Relaxed point defects in SrLaInS3Se (Pnma)

Each is one defect in a periodic cell, named by the atoms that it adds and removes. Nearby atoms may have rearranged, and its site needn't be the most stable one. Unless it was free, the lattice is the bulk crystal's, which may come from another functional.

S in place of one La atom (In12La11S37Se12Sr12, charge -3), loosely relaxed in r2SCAN+rVV10:
84
Lattice="11.5768 0 0 0 12.2832 0 0 0 14.667" pbc="T T T"
Se 1.665 3.069 0.073
Se 1.684 7.143 0.083
Se 1.67 11.242 0.074
S 5.059 3.059 1.32
S 5.056 7.162 1.291
S 5.053 11.269 1.302
La 7.064 9.212 1.443
La 7.064 1.007 1.478
La 7.062 5.103 1.468
In 10.935 3.027 1.637
In 10.961 7.148 1.646
In 10.935 11.255 1.65
Sr 3.097 5.104 2.379
Sr 3.109 9.227 2.38
Sr 3.04 1.024 2.533
S 8.622 7.141 2.736
S 8.593 11.218 2.749
S 8.604 3.062 2.766
S 0.072 1.003 3.01
S 0.127 5.089 3.03
S 0.16 9.187 2.993
S 5.93 5.155 4.223
S 5.86 9.193 4.183
S 6.022 1.025 4.26
S 2.872 3.097 4.534
S 2.77 7.167 4.541
S 2.851 11.242 4.525
Sr 9.137 0.974 4.922
Sr 8.883 5.094 4.992
Sr 8.718 9.068 4.997
In 5.14 3.062 5.607
In 5.095 7.182 5.623
In 5.101 11.293 5.636
La 1.262 4.991 5.86
La 1.237 9.347 5.858
S 10.578 10.923 5.852
S 10.788 3.13 6.032
S 10.868 7.128 5.957
Se 7.424 3.213 7.185
Se 7.428 7.18 7.194
Se 7.392 11.246 7.183
S 0.993 0.306 7.336
Se 4.267 1.114 7.535
Se 4.121 5.214 7.475
Se 4.135 9.215 7.472
La 10.416 11.349 8.637
La 10.242 3.154 8.742
S 0.73 5.144 8.683
La 10.296 7.204 8.74
S 0.724 9.161 8.692
In 6.425 1.031 8.997
In 6.441 5.134 8.99
In 6.459 9.262 8.977
S 0.758 1.26 9.17
Sr 2.727 11.322 9.532
Sr 2.872 3.181 9.574
Sr 2.724 7.198 9.614
S 8.74 1.039 10.063
S 8.772 5.17 10.146
S 8.796 9.262 10.083
S 5.707 7.194 10.414
S 5.746 3.125 10.491
S 5.684 11.257 10.457
S 11.424 3.073 11.572
S 11.453 7.16 11.565
S 11.456 11.241 11.554
S 2.995 1.06 11.839
S 2.976 5.135 11.822
S 2.972 9.233 11.804
Sr 8.469 3.079 12.298
Sr 8.5 7.205 12.294
Sr 8.481 11.284 12.253
In 0.648 1.006 12.953
In 0.645 5.112 12.965
In 0.649 9.212 12.954
La 4.495 3.085 13.194
La 4.499 7.189 13.15
La 4.481 11.281 13.165
S 6.493 1.038 13.337
S 6.508 5.15 13.341
S 6.507 9.228 13.319
Se 9.864 1.009 14.432
Se 9.903 5.1 14.502
Se 9.901 9.201 14.495

S in place of one La atom (In12La11S37Se12Sr12, charge +2, atomic moments summing to 0.6 μB), loosely relaxed in r2SCAN+rVV10:
84
Lattice="11.5768 0 0 0 12.2832 0 0 0 14.667" pbc="T T T"
Se 10.038 1.036 0.067
Se 1.633 7.148 0.12
Se 1.655 3.046 0.203
Se 1.655 11.223 0.167
S 5.089 3.057 1.336
S 5.038 7.169 1.342
S 5.031 11.269 1.328
La 7.081 1.009 1.469
In 10.824 3.324 1.475
La 7.046 5.122 1.463
La 7.022 9.224 1.462
In 10.866 11.057 1.577
In 10.932 7.173 1.682
Sr 3.129 1.071 2.329
Sr 3.044 9.183 2.303
Sr 3.085 5.081 2.369
S 8.632 3.077 2.789
S 8.584 7.181 2.767
S 8.609 11.236 2.818
S 0.087 5.119 3.074
S 0.119 9.185 3.126
S 0.122 0.841 3.2
S 5.857 0.97 4.222
S 5.895 5.128 4.223
S 5.744 9.297 4.231
S 2.762 2.997 4.506
S 2.78 7.104 4.564
S 2.591 11.447 4.641
Sr 8.866 9.151 4.932
S 0.902 0.359 5.043
Sr 8.772 1.061 5.018
Sr 8.839 5.177 4.962
In 5.045 3.09 5.558
In 5.118 7.165 5.646
In 5.439 11.294 5.839
La 1.222 4.923 5.859
La 1.326 9.106 5.892
S 10.943 11.399 5.879
S 10.875 7.161 6.002
S 10.589 3.102 6.066
Se 7.801 11.134 7.14
Se 7.428 3.03 7.187
Se 7.423 7.172 7.183
Se 4.194 9.327 7.436
Se 4.438 1.038 7.492
Se 4.152 5.129 7.458
S 0.822 1.023 8.596
S 0.747 9.217 8.638
S 0.751 5.118 8.671
La 10.302 7.155 8.793
La 10.4 3.032 8.865
La 10.434 11.33 8.885
In 6.434 5.153 9.004
In 6.507 9.166 9.036
In 6.448 1.069 9.232
Sr 2.733 3.052 9.623
Sr 2.751 11.292 9.624
Sr 2.725 7.157 9.666
S 8.763 5.1 10.106
S 8.819 9.228 10.141
S 8.781 1.022 10.187
S 5.676 7.176 10.433
S 5.738 11.213 10.433
S 5.691 3.139 10.481
S 11.455 7.183 11.55
S 11.45 11.279 11.642
S 11.451 3.065 11.663
S 2.974 9.227 11.835
S 3 1.029 11.862
S 2.974 5.1 11.851
Sr 8.475 3.107 12.33
Sr 8.451 7.167 12.274
Sr 8.483 11.229 12.332
In 0.658 5.159 12.931
In 0.699 1.029 13.025
In 0.666 9.198 12.968
La 4.511 3.072 13.215
La 4.483 7.167 13.201
La 4.513 11.26 13.189
S 6.56 1.018 13.346
S 6.49 5.135 13.348
S 6.497 9.206 13.344
Se 9.88 5.2 14.473
Se 9.896 9.179 14.515

S in place of one La atom (In12La11S37Se12Sr12, charge -2, atomic moments summing to 0.7 μB), loosely relaxed in r2SCAN+rVV10:
84
Lattice="11.5768 0 0 0 12.2832 0 0 0 14.667" pbc="T T T"
Se 1.645 3.084 0.056
Se 1.661 7.182 0.104
Se 1.653 11.267 0.083
S 5.038 3.08 1.313
S 5.05 7.186 1.312
S 5.04 11.286 1.315
La 7.047 1.038 1.485
La 7.052 5.129 1.461
La 7.052 9.237 1.473
In 10.925 3.058 1.65
In 10.964 7.212 1.684
In 10.932 11.306 1.666
Sr 3.088 5.142 2.379
Sr 3.074 9.237 2.369
Sr 3.026 1.061 2.519
S 8.591 3.108 2.769
S 8.623 7.173 2.757
S 8.592 11.267 2.776
S 0.067 1.045 3.026
S 0.117 5.135 3.036
S 0.12 9.265 3.083
S 5.942 5.177 4.227
S 5.929 9.203 4.231
S 6.004 1.05 4.267
S 2.852 3.132 4.524
S 2.891 11.261 4.513
S 2.775 7.217 4.562
Sr 9.07 1.062 4.937
Sr 8.887 5.147 5.003
Sr 8.857 9.191 4.99
In 5.115 3.106 5.582
In 5.104 7.183 5.635
In 5.153 11.283 5.614
La 1.262 5.036 5.85
La 1.277 9.426 5.918
S 10.795 3.158 6.018
S 10.891 7.207 5.984
S 10.678 11.194 6.041
S 1.625 0.223 6.853
Se 7.398 3.131 7.188
Se 7.439 7.171 7.204
Se 7.405 11.21 7.216
Se 4.249 1.057 7.515
Se 4.116 5.158 7.478
Se 4.132 9.183 7.479
S 0.757 0.989 8.636
La 10.238 3.113 8.703
S 0.715 5.109 8.67
S 0.702 9.195 8.719
La 10.297 7.155 8.76
La 10.245 11.2 8.792
In 6.445 1.02 9.033
In 6.422 5.116 8.992
In 6.424 9.213 9.004
Sr 2.757 11.25 9.538
Sr 2.745 3.084 9.596
Sr 2.709 7.163 9.618
S 8.775 1.026 10.112
S 8.755 5.123 10.134
S 8.75 9.18 10.158
S 5.675 7.161 10.429
S 5.689 3.095 10.46
S 5.696 11.241 10.467
S 11.464 3.014 11.472
S 11.447 7.146 11.576
S 11.42 11.254 11.564
S 2.961 1.019 11.799
S 2.96 5.12 11.814
S 2.959 9.214 11.811
Sr 8.483 3.066 12.31
Sr 8.487 7.157 12.337
Sr 8.462 11.262 12.328
In 0.627 5.068 12.932
In 0.636 1.009 12.958
In 0.64 9.215 12.964
La 4.474 3.068 13.179
La 4.482 7.17 13.173
La 4.465 11.266 13.179
S 6.473 1.029 13.34
S 6.487 5.122 13.334
S 6.488 9.212 13.346
Se 9.856 1.031 14.439
Se 9.909 5.089 14.486
Se 9.904 9.216 14.52

S in place of one In atom (In11La12S37Se12Sr12, charge +1), loosely relaxed in r2SCAN+rVV10:
84
Lattice="11.5768 0 0 0 12.2832 0 0 0 14.667" pbc="T T T"
Se 1.725 3.205 0.164
Se 1.719 7.158 0.222
Se 1.722 11.118 0.159
S 5.08 7.164 1.322
S 5.081 3.069 1.355
S 5.08 11.257 1.354
La 7.087 1.023 1.456
La 7.066 5.11 1.486
La 7.068 9.217 1.486
In 10.922 3.028 1.61
In 10.924 11.293 1.609
In 10.948 7.16 1.766
Sr 3.07 1.021 2.302
Sr 3.1 5.112 2.362
Sr 3.098 9.214 2.361
S 8.615 3.085 2.806
S 8.61 7.163 2.797
S 8.617 11.243 2.805
S 0.128 1.018 3.048
S 0.104 5.09 3.092
S 0.104 9.23 3.092
S 5.92 1.02 4.255
S 5.921 5.132 4.26
S 5.921 9.194 4.257
S 2.826 3.071 4.526
S 2.82 7.162 4.548
S 2.824 11.257 4.525
Sr 8.869 1.021 4.96
Sr 8.875 5.12 4.998
Sr 8.872 9.205 4.998
In 5.155 3.074 5.631
In 5.153 11.252 5.63
In 5.15 7.163 5.67
La 1.277 1.023 5.802
La 1.272 5.118 5.856
La 1.275 9.207 5.856
S 10.842 3.065 5.97
S 10.85 7.164 6.047
S 10.844 11.26 5.966
Se 7.435 3.081 7.234
Se 7.435 11.249 7.232
Se 7.466 7.165 7.267
Se 4.146 1.018 7.451
Se 4.136 5.128 7.465
Se 4.135 9.196 7.467
S 0.721 1.021 8.59
La 10.254 3.039 8.724
S 0.69 5.077 8.689
S 0.689 9.251 8.688
La 10.254 11.288 8.721
La 10.295 7.165 8.858
In 6.42 1.021 9.029
In 6.451 5.104 9.044
In 6.452 9.224 9.042
Sr 2.758 3.097 9.533
Sr 2.758 11.229 9.533
Sr 2.705 7.164 9.64
S 8.744 1.021 10.143
S 8.806 5.063 10.209
S 8.807 9.265 10.209
S 5.691 7.164 10.446
S 5.632 3.052 10.461
S 5.634 11.274 10.461
S 11.552 2.759 11.547
S 11.551 11.575 11.547
S 11.503 7.16 11.642
S 2.757 1.022 11.793
S 2.924 5.106 11.824
S 2.92 9.221 11.824
Sr 8.453 3.018 12.379
Sr 8.506 7.165 12.366
Sr 8.453 11.31 12.379
S 0.688 1.019 12.469
In 0.758 5.203 13.192
La 4.513 7.165 13.187
In 0.761 9.107 13.201
S 6.382 1.021 13.315
La 4.446 3.104 13.252
La 4.447 11.221 13.252
S 6.489 5.101 13.35
S 6.489 9.227 13.351
Se 9.942 5.096 14.482
Se 9.941 9.233 14.476
Se 9.8 1.022 14.556

Se in place of one Sr atom (In12La12S36Se13Sr11, charge +2), relaxed in r2SCAN+rVV10:
84
Lattice="11.5768 0 0 0 12.2832 0 0 0 14.667" pbc="T T T"
Se 1.616 7.16 0.077
Se 1.774 2.874 0.374
Se 1.773 11.488 0.371
S 5.081 3.13 1.324
S 5.083 7.167 1.334
S 5.084 11.199 1.322
La 7.079 5.111 1.488
La 7.082 9.221 1.488
La 6.896 1.024 1.599
In 10.778 3.209 1.596
In 10.793 11.138 1.601
In 10.984 7.171 1.741
Se 2.247 1.039 1.913
Sr 3.169 5.1 2.414
Sr 3.171 9.238 2.417
S 8.654 7.167 2.795
S 8.621 3.017 2.858
S 8.632 11.318 2.856
S 0.314 1.029 2.985
S 0.154 5.087 3.05
S 0.162 9.248 3.051
S 5.922 5.118 4.245
S 5.921 9.213 4.246
S 5.941 1.025 4.336
S 2.817 3.05 4.501
S 2.82 7.166 4.542
S 2.82 11.28 4.512
Sr 8.865 5.107 5.021
Sr 8.864 9.223 5.022
Sr 8.754 1.024 5.186
In 5.12 3.074 5.643
In 5.151 7.165 5.648
In 5.122 11.26 5.648
La 1.415 1.028 5.923
La 1.299 5.094 5.852
S 10.874 7.165 5.927
La 1.299 9.234 5.854
S 10.883 3.01 5.956
S 10.887 11.322 5.953
Se 7.44 3.093 7.242
Se 7.436 7.161 7.201
Se 7.443 11.233 7.241
Se 4.147 1.021 7.515
Se 4.134 5.105 7.466
Se 4.134 9.216 7.467
S 0.711 5.118 8.646
S 0.71 9.209 8.647
S 0.734 1.02 8.707
La 10.241 7.165 8.686
La 10.303 3.066 8.762
La 10.303 11.258 8.76
In 6.456 1.022 9.033
In 6.424 5.109 9.02
In 6.424 9.215 9.019
Sr 2.71 7.163 9.646
Sr 2.729 3.066 9.678
Sr 2.73 11.258 9.676
S 8.793 1.018 10.148
S 8.764 5.112 10.112
S 8.763 9.214 10.113
S 5.654 7.162 10.438
S 5.685 3.062 10.459
S 5.687 11.262 10.458
S 11.372 7.162 11.416
S 11.466 3.122 11.606
S 11.463 11.199 11.602
S 2.938 1.021 11.945
S 2.931 5.08 11.946
S 2.932 9.245 11.946
Sr 8.419 7.163 12.231
Sr 8.472 3.079 12.295
Sr 8.472 11.245 12.297
In 0.562 1.015 12.836
In 0.564 5.271 12.83
In 0.564 9.049 12.827
La 4.593 3.058 13.217
La 4.523 7.163 13.221
La 4.597 11.268 13.214
S 6.545 5.14 13.348
S 6.547 9.184 13.347
S 6.583 1.022 13.404
Se 9.977 5.11 14.477
Se 9.986 9.239 14.481
Se 10.049 1.036 14.576

Se in place of one Sr atom (In12La12S36Se13Sr11, charge -2), loosely relaxed in r2SCAN+rVV10:
84
Lattice="11.5768 0 0 0 12.2832 0 0 0 14.667" pbc="T T T"
Se 1.667 7.18 0.162
S 5.041 3.113 1.333
S 5.047 11.2 1.335
S 5.031 7.16 1.39
La 6.885 1.019 1.546
In 10.821 3.202 1.495
La 7.03 5.115 1.481
La 7.039 9.21 1.484
In 10.838 11.126 1.511
In 10.969 7.159 1.698
Se 2.234 1.089 2.43
Sr 3.033 4.964 2.371
Sr 3.036 9.328 2.361
S 0.086 1.024 2.787
S 8.598 3.034 2.795
S 8.634 7.16 2.806
S 8.606 11.298 2.795
S 0.095 5.098 3.095
S 0.096 9.219 3.095
S 5.983 5.138 4.299
S 5.98 9.188 4.298
S 5.975 1.021 4.353
S 2.842 7.159 4.531
S 2.957 3.3 4.829
S 2.942 11.042 4.777
Sr 8.91 5.104 4.983
Sr 8.905 9.224 4.981
Sr 8.852 1.022 5.065
La 1.443 1.028 5.471
In 5.273 3.085 5.732
In 5.158 7.162 5.687
In 5.253 11.24 5.721
S 10.909 3.045 5.922
La 1.265 5.16 5.899
La 1.278 9.175 5.895
S 10.909 11.283 5.924
S 10.81 7.17 6.03
Se 7.544 3.101 7.235
Se 7.536 11.226 7.235
Se 7.485 7.168 7.261
Se 4.255 1.015 7.534
Se 4.213 5.168 7.577
Se 4.199 9.163 7.563
S 0.813 1.022 8.455
La 10.356 3.045 8.742
S 0.736 5.138 8.68
S 0.737 9.194 8.676
La 10.354 11.282 8.749
La 10.29 7.167 8.828
In 6.462 1.015 9.072
In 6.456 5.144 9.091
In 6.462 9.186 9.072
Sr 2.743 3.054 9.618
Sr 2.737 11.275 9.628
Sr 2.775 7.168 9.659
S 8.795 1.022 10.124
S 8.797 5.096 10.152
S 8.799 9.232 10.153
S 5.71 3.067 10.478
S 5.743 7.172 10.528
S 5.708 11.251 10.475
S 11.438 3.057 11.467
S 11.444 11.264 11.476
S 11.44 7.167 11.608
S 2.953 1.024 11.841
S 3.001 5.124 11.804
S 2.999 9.203 11.813
Sr 8.465 3.063 12.319
Sr 8.431 7.167 12.324
Sr 8.469 11.264 12.321
In 0.595 1.019 12.916
In 0.646 5.096 12.924
In 0.658 9.231 12.958
La 4.469 3.067 13.24
La 4.458 7.161 13.249
La 4.471 11.258 13.242
S 6.47 5.12 13.349
S 6.46 1.02 13.363
S 6.472 9.204 13.356
Se 9.845 1.033 14.384
Se 9.814 5.173 14.517
Se 9.823 9.186 14.509
Se 1.533 3.251 14.63
Se 1.544 11.119 14.641

Se in place of one Sr atom (In12La12S36Se13Sr11, charge -4), relaxed in r2SCAN+rVV10:
84
Lattice="11.5768 0 0 0 12.2832 0 0 0 14.667" pbc="T T T"
Se 1.496 3.336 0.002
Se 1.689 7.159 0.2
Se 3.562 1.019 0.721
S 5.158 3.513 1.441
La 7.184 5.215 1.413
S 5.075 7.167 1.368
La 7.188 9.112 1.405
S 5.167 10.824 1.447
La 6.374 1.028 1.697
In 10.907 3.025 1.676
In 10.95 7.161 1.668
In 10.899 11.285 1.659
Sr 3.023 5.115 2.329
Sr 3.025 9.22 2.327
S 8.549 3.032 2.725
S 8.546 11.297 2.724
S 8.681 7.167 2.926
S 0.069 1.011 3.086
S 0.074 5.093 3.119
S 0.079 9.226 3.114
S 5.986 5.155 4.343
S 5.985 9.177 4.343
S 6.021 1.026 4.534
S 2.845 3.147 4.587
S 2.821 7.167 4.563
S 2.847 11.184 4.587
Sr 8.988 1.021 4.856
Sr 8.903 5.076 4.993
Sr 8.9 9.254 4.993
La 1.369 1.023 5.694
In 5.124 3.129 5.705
In 5.182 7.167 5.689
In 5.127 11.203 5.703
La 1.284 5.122 5.872
La 1.283 9.209 5.87
S 10.873 3.068 5.995
S 10.847 7.164 6.026
S 10.874 11.261 5.994
Se 7.453 3.111 7.259
Se 7.49 7.17 7.274
Se 7.456 11.229 7.257
Se 4.128 5.145 7.538
Se 4.132 9.181 7.536
Se 4.126 1.023 7.561
S 0.727 1.023 8.546
S 0.711 5.131 8.661
S 0.712 9.197 8.66
La 10.291 3.056 8.795
La 10.275 7.165 8.807
La 10.29 11.272 8.791
In 6.41 1.023 9.087
In 6.451 5.096 9.083
In 6.45 9.235 9.084
Sr 2.687 3.07 9.705
Sr 2.703 7.165 9.719
Sr 2.687 11.261 9.701
S 8.761 1.023 10.154
S 8.79 5.113 10.181
S 8.79 9.217 10.179
S 5.675 7.164 10.441
S 5.654 3.06 10.48
S 5.653 11.271 10.48
S 11.417 3.072 11.48
S 11.417 11.264 11.475
S 11.441 7.166 11.569
S 2.938 1.022 11.807
S 2.993 5.117 11.858
S 2.998 9.212 11.854
Sr 8.44 7.166 12.349
Sr 8.47 3.065 12.392
Sr 8.463 11.267 12.388
In 0.656 1.023 12.928
In 0.617 9.211 12.934
In 0.62 5.121 12.954
La 4.491 7.163 13.249
S 6.483 5.133 13.295
S 6.48 9.193 13.294
S 6.578 1.027 13.433
La 4.424 3.005 13.398
La 4.423 11.327 13.399
Se 10.048 1.027 14.446
Se 9.833 5.222 14.505
Se 9.842 9.152 14.505
Se 1.498 10.979 14.652

Se in place of one Sr atom (In12La12S36Se13Sr11, charge +1, atomic moments summing to 0.7 μB), relaxed in r2SCAN+rVV10:
84
Lattice="11.5768 0 0 0 12.2832 0 0 0 14.667" pbc="T T T"
Se 1.63 7.02 0.095
Se 1.622 11.121 0.072
Se 1.738 2.817 0.32
S 5.067 3.131 1.316
S 5.074 7.172 1.34
S 5.069 11.2 1.325
La 7.07 5.119 1.487
La 7.082 9.227 1.477
In 10.865 11.097 1.544
La 6.897 1.009 1.581
In 10.754 3.173 1.59
In 10.965 7.137 1.717
Se 2.298 1.262 2.027
Sr 3.142 5.093 2.409
Sr 3.119 9.268 2.366
S 8.641 7.158 2.812
S 8.676 11.32 2.828
S 0.316 1.022 2.942
S 8.596 3.02 2.861
S 0.138 5.053 3.061
S 0.141 9.2 3.063
S 5.932 9.218 4.25
S 5.945 1.035 4.341
S 5.926 5.124 4.253
S 2.823 7.178 4.532
S 2.821 11.292 4.515
S 2.849 3.114 4.613
Sr 8.866 5.114 5.025
Sr 8.877 9.23 5.004
Sr 8.772 1.029 5.162
In 5.155 7.173 5.647
In 5.123 11.26 5.64
In 5.169 3.087 5.681
La 1.298 9.245 5.839
La 1.401 1.038 5.91
La 1.288 5.13 5.875
S 10.885 11.328 5.942
S 10.882 3.033 5.987
S 10.862 7.174 5.962
Se 7.449 7.173 7.211
Se 7.448 11.251 7.234
Se 7.468 3.106 7.253
Se 4.154 1.026 7.515
Se 4.15 5.135 7.48
Se 4.14 9.222 7.467
S 0.719 9.222 8.626
S 0.743 1.032 8.693
S 0.719 5.133 8.677
La 10.265 7.186 8.741
La 10.323 3.075 8.803
La 10.298 11.268 8.753
In 6.453 1.016 9.045
In 6.447 5.128 9.032
In 6.425 9.222 9.025
Sr 2.724 7.172 9.647
Sr 2.745 3.072 9.67
Sr 2.727 11.257 9.665
S 8.788 5.121 10.143
S 8.756 9.228 10.117
S 8.79 1.027 10.15
S 5.675 7.164 10.438
S 5.701 3.071 10.453
S 5.683 11.264 10.46
S 11.407 7.272 11.488
S 11.427 11.219 11.528
S 11.496 3.098 11.657
S 2.956 1.018 11.896
S 2.947 5.084 11.907
S 2.98 9.203 11.858
Sr 8.487 3.07 12.322
Sr 8.433 7.182 12.268
Sr 8.466 11.248 12.309
In 0.562 5.307 12.804
In 0.604 0.922 12.898
In 0.657 9.213 12.959
La 4.574 3.052 13.201
La 4.508 7.161 13.214
La 4.531 11.253 13.229
S 6.531 5.134 13.346
S 6.514 9.197 13.343
S 6.549 1.015 13.392
Se 9.943 5.09 14.492
Se 9.901 9.148 14.494
Se 9.99 1.011 14.556

Se in place of one Sr atom (In12La12S36Se13Sr11, charge -1, atomic moments summing to 0.7 μB), relaxed in r2SCAN+rVV10:
84
Lattice="11.5768 0 0 0 12.2832 0 0 0 14.667" pbc="T T T"
Se 1.609 11.209 0.028
Se 1.656 7.22 0.147
S 5.038 3.092 1.325
S 5.088 11.176 1.331
S 5.056 7.145 1.369
In 10.834 3.209 1.523
La 7.047 5.102 1.482
La 7.077 9.202 1.467
In 10.924 11.17 1.539
La 6.908 1.004 1.554
In 10.957 7.177 1.697
Se 2.41 1.515 2.345
Sr 3.025 4.978 2.333
Sr 3.076 9.282 2.345
S 8.615 3.018 2.814
S 8.628 7.155 2.82
S 8.691 11.314 2.801
S 0.316 1.135 2.877
S 0.101 5.109 3.093
S 0.114 9.23 3.095
S 5.966 1.005 4.347
S 5.957 5.108 4.277
S 5.957 9.19 4.272
S 2.836 7.144 4.516
S 2.853 11.156 4.645
S 2.907 3.157 4.732
Sr 8.896 5.096 4.989
Sr 8.899 9.221 4.988
Sr 8.821 1.013 5.095
In 5.247 3.063 5.708
In 5.156 7.149 5.658
In 5.166 11.228 5.672
La 1.408 1.002 5.805
La 1.27 5.131 5.874
La 1.297 9.184 5.871
S 10.898 3.024 5.952
S 10.834 7.162 6.015
S 10.894 11.291 5.956
Se 7.51 3.072 7.239
Se 7.465 7.144 7.233
Se 7.476 11.22 7.237
Se 4.187 0.991 7.523
Se 4.167 5.116 7.51
Se 4.158 9.164 7.506
S 0.76 1.004 8.601
S 0.724 5.119 8.661
S 0.727 9.193 8.657
La 10.312 3.048 8.766
La 10.285 7.154 8.816
La 10.315 11.25 8.775
In 6.446 9.183 9.041
In 6.445 0.994 9.069
In 6.438 5.128 9.059
Sr 2.728 3.056 9.644
Sr 2.745 7.163 9.653
Sr 2.727 11.247 9.663
S 8.777 1.005 10.139
S 8.776 5.093 10.154
S 8.775 9.212 10.152
S 5.692 3.059 10.451
S 5.703 7.159 10.476
S 5.69 11.232 10.462
S 11.414 3.039 11.473
S 11.441 11.244 11.516
S 11.44 7.183 11.587
S 2.958 1.014 11.849
S 3.001 5.125 11.795
S 2.991 9.2 11.835
Sr 8.471 3.054 12.333
Sr 8.442 7.156 12.322
Sr 8.481 11.252 12.342
In 0.606 1.015 12.917
In 0.621 5.114 12.864
In 0.675 9.239 12.995
La 4.472 3.063 13.219
La 4.471 7.151 13.233
La 4.497 11.251 13.242
S 6.477 5.104 13.34
S 6.492 9.188 13.34
S 6.485 1.019 13.374
Se 9.91 1.023 14.49
Se 9.826 5.175 14.517
Se 9.871 9.2 14.517
Se 1.525 3.303 14.592

Se in place of one Sr atom (In12La12S36Se13Sr11, charge -3, atomic moments summing to 0.7 μB), loosely relaxed in r2SCAN+rVV10:
84
Lattice="11.5768 0 0 0 12.2832 0 0 0 14.667" pbc="T T T"
Se 1.529 3.277 0.026
Se 1.526 11.044 0.02
Se 1.669 7.162 0.176
Se 3.651 1.02 1.005
S 5.099 3.459 1.366
La 7.155 5.19 1.423
S 5.072 7.167 1.36
La 7.155 9.145 1.42
S 5.099 10.878 1.376
La 6.507 1.027 1.693
In 10.902 3.027 1.68
In 10.936 7.16 1.674
In 10.898 11.291 1.675
Sr 3.01 5.116 2.33
Sr 3.009 9.214 2.33
S 8.538 3.039 2.742
S 8.537 11.292 2.74
S 8.649 7.168 2.89
S 0.046 1.017 3.099
S 0.067 5.097 3.114
S 0.067 9.224 3.112
S 5.971 5.144 4.313
S 5.971 9.187 4.314
S 6.01 1.024 4.503
S 2.838 3.146 4.575
S 2.816 7.166 4.554
S 2.84 11.184 4.575
Sr 8.973 1.022 4.893
Sr 8.894 5.085 4.994
Sr 8.891 9.245 4.996
La 1.367 1.022 5.697
In 5.118 3.121 5.694
In 5.175 7.165 5.668
In 5.119 11.209 5.694
La 1.283 5.121 5.878
La 1.282 9.208 5.879
S 10.871 3.071 5.996
S 10.843 7.165 6.022
S 10.87 11.257 5.997
Se 7.448 3.105 7.253
Se 7.478 7.169 7.259
Se 7.45 11.232 7.252
Se 4.135 5.144 7.524
Se 4.137 9.185 7.524
Se 4.129 1.024 7.551
S 0.731 1.023 8.557
S 0.719 5.126 8.672
S 0.718 9.203 8.671
La 10.296 3.059 8.792
La 10.285 7.164 8.81
La 10.295 11.27 8.791
In 6.421 1.023 9.065
In 6.451 5.103 9.069
In 6.45 9.231 9.069
Sr 2.696 3.065 9.689
Sr 2.71 7.166 9.708
Sr 2.695 11.267 9.687
S 8.766 1.023 10.152
S 8.788 5.113 10.177
S 8.788 9.216 10.175
S 5.68 7.166 10.443
S 5.659 3.06 10.475
S 5.657 11.272 10.477
S 11.429 3.071 11.502
S 11.428 11.263 11.5
S 11.457 7.166 11.584
S 2.941 1.023 11.84
S 2.994 5.113 11.858
S 2.998 9.217 11.856
Sr 8.459 7.166 12.347
Sr 8.48 3.062 12.381
Sr 8.476 11.269 12.378
In 0.632 1.024 12.949
In 0.633 5.107 12.969
In 0.633 9.225 12.958
La 4.494 7.165 13.239
La 4.452 3.019 13.323
S 6.489 5.129 13.298
S 6.486 9.205 13.299
La 4.45 11.313 13.327
S 6.548 1.024 13.427
Se 10.009 1.024 14.473
Se 9.85 5.18 14.516
Se 9.855 9.158 14.515

Se in place of one La atom (In12La11S36Se13Sr12, charge +1), loosely relaxed in r2SCAN+rVV10:
84
Lattice="11.5768 0 0 0 12.2832 0 0 0 14.667" pbc="T T T"
Se 10.021 1.021 0.068
Se 1.632 7.155 0.142
Se 1.649 3.077 0.175
Se 1.652 11.242 0.176
S 5.057 3.063 1.329
S 5.029 7.163 1.346
S 5.056 11.266 1.332
La 7.068 1.022 1.496
La 7.033 5.118 1.497
La 7.033 9.212 1.495
In 10.869 3.232 1.611
In 10.87 11.092 1.61
In 10.924 7.164 1.7
Sr 3.128 1.022 2.393
Sr 3.072 5.092 2.376
Sr 3.073 9.233 2.375
S 8.609 3.077 2.835
S 8.585 7.166 2.822
S 8.61 11.251 2.836
S 0.151 1.023 3.147
S 0.097 5.124 3.128
S 0.099 9.202 3.131
S 5.851 1.023 4.237
S 5.834 5.078 4.257
S 5.833 9.244 4.254
S 2.734 2.949 4.616
S 2.787 7.165 4.567
S 2.737 11.373 4.612
Sr 8.852 5.136 4.993
Sr 8.851 9.194 4.996
Sr 8.687 1.022 5.077
Se 0.83 1.032 5.332
In 5.128 3.039 5.725
In 5.128 7.162 5.658
In 5.122 11.284 5.719
S 10.908 2.826 5.923
La 1.311 5.067 5.879
La 1.309 9.265 5.881
S 10.91 11.507 5.926
S 10.879 7.164 6.012
Se 7.591 3.187 7.18
Se 7.432 7.163 7.197
Se 7.587 11.145 7.184
Se 4.372 1.016 7.533
Se 4.14 5.103 7.475
Se 4.137 9.215 7.475
S 0.801 1.022 8.534
S 0.711 5.096 8.648
S 0.712 9.23 8.649
La 10.36 3.013 8.825
La 10.287 7.165 8.803
La 10.361 11.308 8.823
In 6.474 5.121 9.015
In 6.475 9.19 9.011
In 6.45 1.01 9.147
Sr 2.738 3.039 9.611
Sr 2.736 11.285 9.611
Sr 2.717 7.164 9.653
S 8.794 5.102 10.149
S 8.766 1.018 10.176
S 8.792 9.222 10.153
S 5.686 7.159 10.427
S 5.712 3.103 10.465
S 5.712 11.21 10.465
S 11.441 3.047 11.622
S 11.454 7.163 11.575
S 11.441 11.279 11.622
S 2.963 5.102 11.841
S 2.961 9.222 11.842
S 2.982 1.017 11.857
Sr 8.477 3.097 12.334
Sr 8.462 7.16 12.308
Sr 8.476 11.227 12.338
In 0.679 1.02 13.019
In 0.653 5.123 12.972
In 0.651 9.202 12.974
La 4.505 3.07 13.191
La 4.482 7.163 13.198
La 4.51 11.251 13.194
S 6.553 1.022 13.364
S 6.494 5.126 13.367
S 6.496 9.194 13.367
Se 9.89 5.148 14.54
Se 9.889 9.179 14.537
